Relaxed surfaces of HfVO4 (C2/m)

Miller indices refer to the conventional cell with roughly a = 12.7 Å, b = 3.9 Å, c = 6.6 Å, beta = 107.4°. A slab's termination, or an adsorbate's site, needn't be the most stable one. Unless it was free, the lattice is the bulk crystal's, which may come from another functional.

A (010) slab with H2O added as an adsorbate (2 H, 8 Hf, 33 O and 8 V atoms), relaxed in r2SCAN with the first 12 atoms held:
51
Lattice="6.657 0 0 -2.8561 12.1205 0 0 0 20.7825" pbc="T T F"
O 5.947 2.086 6.081
O 0.845 5.315 6.078
O 2.941 6.812 6.077
O -2.16 10.04 6.081
O 4.851 4.49 6.15
O -1.064 7.636 6.15
O 1.873 3.026 6.361
V -0.18 3.709 6.408
Hf 2.951 4.784 6.438
Hf 0.837 7.344 6.438
V 3.967 8.417 6.408
O 1.914 9.102 6.362
Hf 5.701 1.283 7.934
O 2.698 11.38 7.948
O 1.072 0.752 7.979
Hf -1.916 10.842 7.955
O 3.666 1.676 8.073
V 2.169 2.43 8.11
V 1.611 9.727 8.073
O 0.107 10.476 8.078
O 0.024 3.288 8.223
O 3.771 8.838 8.206
O 2.804 4.399 8.338
O 0.938 7.738 8.338
O 5.733 1.694 9.956
O 1.961 9.329 9.984
O -1.993 10.423 9.972
O 1.881 2.794 10.076
V -0.288 3.661 10.184
O 4.867 4.408 10.223
O -1.123 7.712 10.248
V 4.042 8.499 10.16
O 0.788 5.338 10.34
Hf 2.827 4.808 10.358
O 2.933 6.828 10.363
Hf 0.907 7.371 10.354
V 1.764 9.929 11.709
O 0.24 10.861 11.686
Hf 5.638 1.312 11.856
V 2.111 2.361 11.888
O 0.042 3.06 11.923
O 3.669 9.091 11.87
Hf -1.719 10.834 11.905
O 1.088 0.759 12.243
O 3.749 1.635 12.203
O 2.601 4.003 12.208
O 0.99 8.37 12.174
O 2.833 11.406 12.209
H -0.264 8.952 13.167
H -1.778 8.759 13.514
O -1.069 9.42 13.538

A (010) slab with H2O added as an adsorbate (2 H, 8 Hf, 33 O and 8 V atoms), relaxed in r2SCAN with the first 12 atoms held:
51
Lattice="6.657 0 0 -2.8561 12.1205 0 0 0 20.7825" pbc="T T F"
O 5.947 2.086 6.081
O 0.845 5.315 6.078
O 2.941 6.812 6.077
O -2.16 10.04 6.081
O 4.851 4.49 6.15
O -1.064 7.636 6.15
O 1.873 3.026 6.361
V -0.18 3.709 6.408
Hf 2.951 4.784 6.438
Hf 0.837 7.344 6.438
V 3.967 8.417 6.408
O 1.914 9.102 6.362
Hf -1.927 10.839 7.938
O 1.086 0.745 7.966
Hf 5.703 1.3 7.992
O 2.711 11.381 8.001
O 3.672 1.635 8.068
V 2.172 2.39 8.07
V 1.607 9.696 8.115
O 0.11 10.452 8.075
O 0.032 3.287 8.22
O 3.754 8.834 8.216
O 2.889 4.387 8.326
O 0.977 7.725 8.335
O 5.762 1.73 10.005
O 1.888 2.834 9.984
O -1.96 10.394 9.958
O 1.882 9.322 10.076
V -0.207 3.604 10.204
O -1.082 7.682 10.196
V 4.076 8.433 10.153
O 4.964 4.417 10.291
Hf 2.932 4.763 10.306
O 3.004 6.784 10.278
O 0.899 5.277 10.394
Hf 0.955 7.295 10.355
O 3.499 1.245 11.589
V 2.011 2.041 11.67
O 0.218 2.971 11.884
O 3.721 8.985 11.907
V 1.656 9.73 11.891
Hf -1.885 10.714 11.868
Hf 5.541 1.26 12
O 0.915 0.618 12.167
O 2.868 3.79 12.173
O 1.169 8.079 12.201
O 0.011 10.443 12.205
O 2.666 11.299 12.282
H 3.622 3.565 12.752
O 4.913 2.28 13.602
H 5.525 2.895 14.015

A (010) slab with NH3 added as an adsorbate (3 H, 8 Hf, 1 N, 32 O and 8 V atoms), relaxed in r2SCAN with the first 12 atoms held:
52
Lattice="6.657 0 0 -2.8561 12.1205 0 0 0 20.7825" pbc="T T F"
O 5.947 2.086 6.081
O 0.845 5.315 6.078
O 2.941 6.812 6.077
O -2.16 10.04 6.081
O 4.851 4.49 6.15
O -1.064 7.636 6.15
O 1.873 3.026 6.361
V -0.18 3.709 6.408
Hf 2.951 4.784 6.438
Hf 0.837 7.344 6.438
V 3.967 8.417 6.408
O 1.914 9.102 6.362
Hf 5.71 1.278 7.93
O 1.072 0.744 8.005
Hf -1.917 10.818 8.007
O 2.7 11.377 7.958
O 3.67 1.673 8.08
V 2.171 2.423 8.11
V 1.611 9.734 8.069
O 0.111 10.49 8.068
O 0.024 3.297 8.215
O 3.752 8.824 8.211
O 2.809 4.399 8.338
O 0.908 7.742 8.333
O 5.744 1.726 9.946
O 1.929 9.33 9.982
O -1.969 10.343 10.003
O 1.857 2.807 10.066
V -0.296 3.685 10.152
O 4.86 4.429 10.211
V 4.051 8.508 10.153
Hf 2.822 4.823 10.349
O 0.781 5.336 10.313
Hf 0.876 7.373 10.327
O -1.166 7.643 10.264
O 2.892 6.832 10.367
O 0.209 11.025 11.743
Hf 5.634 1.36 11.846
V 1.812 9.822 11.751
V 2.045 2.388 11.873
O 0.044 3.108 11.913
O 3.599 9.093 11.885
H 0.47 11.97 11.863
O 3.69 1.522 12.1
O 0.913 8.412 12.137
Hf -1.845 10.84 12.1
O 2.757 11.459 12.112
O 2.641 3.982 12.204
O 1.048 0.809 12.281
N -1.602 10.182 14.006
H -1.978 9.311 14.352
H -0.93 10.53 14.677

A (010) slab with NH3 added as an adsorbate (3 H, 8 Hf, 1 N, 32 O and 8 V atoms), relaxed in r2SCAN with the first 12 atoms held:
52
Lattice="6.657 0 0 -2.8561 12.1205 0 0 0 20.7825" pbc="T T F"
O 5.947 2.086 6.081
O 0.845 5.315 6.078
O 2.941 6.812 6.077
O -2.16 10.04 6.081
O 4.851 4.49 6.15
O -1.064 7.636 6.15
O 1.873 3.026 6.361
V -0.18 3.709 6.408
Hf 2.951 4.784 6.438
Hf 0.837 7.344 6.438
V 3.967 8.417 6.408
O 1.914 9.102 6.362
Hf 5.698 1.275 7.927
O 2.699 11.378 7.947
O 1.071 0.752 7.979
Hf -1.914 10.839 7.957
O 3.662 1.672 8.071
V 2.164 2.427 8.108
V 1.618 9.711 8.086
O 0.112 10.463 8.08
O 0.025 3.286 8.22
O 3.758 8.842 8.211
O 2.805 4.391 8.338
O 0.959 7.737 8.336
O 5.719 1.691 9.948
O 1.943 9.334 10.025
O -1.986 10.431 9.968
O 1.864 2.788 10.078
V -0.287 3.657 10.176
O 4.87 4.409 10.216
O -1.1 7.719 10.233
V 4.072 8.511 10.171
O 0.797 5.325 10.328
O 2.958 6.82 10.344
Hf 2.836 4.809 10.35
Hf 0.929 7.355 10.353
Hf 5.596 1.306 11.845
V 1.744 9.832 11.793
V 2.075 2.378 11.889
O 0.013 3.061 11.922
O 3.737 9.093 11.899
O 0.166 10.704 11.917
Hf -1.781 10.869 11.923
O 3.708 1.621 12.205
O 2.587 4.008 12.212
O 1.11 8.244 12.195
O 2.76 11.404 12.224
O 1.042 0.782 12.265
H -0.963 9.202 13.965
N -1.562 10.012 14.108
H 4.214 9.666 14.473
H -1.122 10.6 14.806

A (010) slab (8 Hf, 32 O and 8 V atoms), relaxed in r2SCAN with the first 12 atoms held:
48
Lattice="6.657 0 0 -2.8561 12.1205 0 0 0 20.7825" pbc="T T F"
O 5.947 2.086 6.081
O 0.845 5.315 6.078
O 2.941 6.812 6.077
O -2.16 10.04 6.081
O 4.851 4.49 6.15
O -1.064 7.636 6.15
O 1.873 3.026 6.361
V -0.18 3.709 6.408
Hf 2.951 4.784 6.438
Hf 0.837 7.344 6.438
V 3.967 8.417 6.408
O 1.914 9.102 6.362
Hf 5.697 1.276 7.93
Hf -1.908 10.851 7.93
O 1.077 0.752 7.959
O 2.71 11.374 7.959
O 3.665 1.667 8.072
V 2.168 2.426 8.103
V 1.621 9.7 8.103
O 0.122 10.459 8.076
O 0.025 3.28 8.217
O 3.76 8.847 8.217
O 2.811 4.387 8.336
O 0.977 7.74 8.336
O 5.731 1.68 9.948
O -1.948 10.448 9.948
O 1.861 2.786 10.066
O 1.927 9.341 10.067
V -0.281 3.64 10.181
O 4.878 4.4 10.211
O -1.091 7.73 10.209
V 4.067 8.487 10.18
O 0.809 5.314 10.326
O 2.977 6.813 10.324
Hf 2.847 4.791 10.354
Hf 0.94 7.336 10.355
Hf 5.593 1.282 11.846
Hf -1.807 10.842 11.847
V 2.068 2.356 11.876
O 0.013 3.041 11.921
O 3.777 9.083 11.923
V 1.719 9.771 11.875
O 3.692 1.574 12.134
O 0.095 10.551 12.132
O 1.04 0.751 12.207
O 2.597 3.978 12.203
O 1.19 8.147 12.202
O 2.746 11.374 12.207
